Relaxed structures: P63/mmc WS2(0001) on P-3m1 SnS2(0001)

4 cells of WS2(0001) on 3 of SnS2(0001), with [2-1-10] along [1-100]; the film is strained by +0.2% and +0.2% in the plane and +0.4% along its normal. The learned potential PET-MAD placed the film on the substrate, for up to three pairs of terminations. DFT then relaxed up to 6 Å on each side of the interface, with the rest of the substrate held and the rest of the film rigid, and the same atoms of each slab alone.

The strained slab of P63/mmc WS2(0001) alone (32 S and 16 W atoms), relaxed in r2SCAN+rVV10:
48
Lattice="0 6.3461 0 -5.4959 -3.1731 0 0 0 35.84" pbc="T T F"
S -4.661 -0.252 7.069
S -1.913 1.335 7.069
S -4.661 2.921 7.069
S -1.913 4.508 7.069
W -3.747 -1.839 8.628
W -0.999 -0.252 8.628
W -3.747 1.335 8.628
W -0.999 2.921 8.628
S -4.662 -0.251 10.188
S -1.914 1.335 10.188
S -4.662 2.922 10.188
S -1.914 4.508 10.188
S -3.749 -1.838 13.239
S -1.001 -0.252 13.239
S -3.749 1.335 13.239
S -1.001 2.921 13.239
W -4.664 -0.253 14.801
W -1.916 1.334 14.801
W -4.664 2.92 14.801
W -1.916 4.507 14.801
S -3.749 -1.839 16.363
S -1.001 -0.252 16.363
S -3.749 1.334 16.363
S -1.001 2.921 16.363
S -4.664 -0.252 19.478
S -1.916 1.334 19.478
S -4.664 2.921 19.478
S -1.916 4.507 19.478
W -3.749 -1.838 21.038
W -1.001 -0.252 21.038
W -3.749 1.335 21.038
W -1.001 2.921 21.038
S -4.664 -0.253 22.598
S -1.916 1.334 22.598
S -4.664 2.921 22.598
S -1.916 4.507 22.598
S -3.747 -1.836 25.649
S -0.999 -0.25 25.649
S -3.747 1.337 25.649
S -0.999 2.923 25.649
W -4.663 -0.252 27.21
W -1.915 1.334 27.21
W -4.663 2.921 27.21
W -1.915 4.508 27.21
S -3.746 -1.838 28.771
S -0.998 -0.251 28.771
S -3.746 1.335 28.771
S -0.998 2.922 28.771
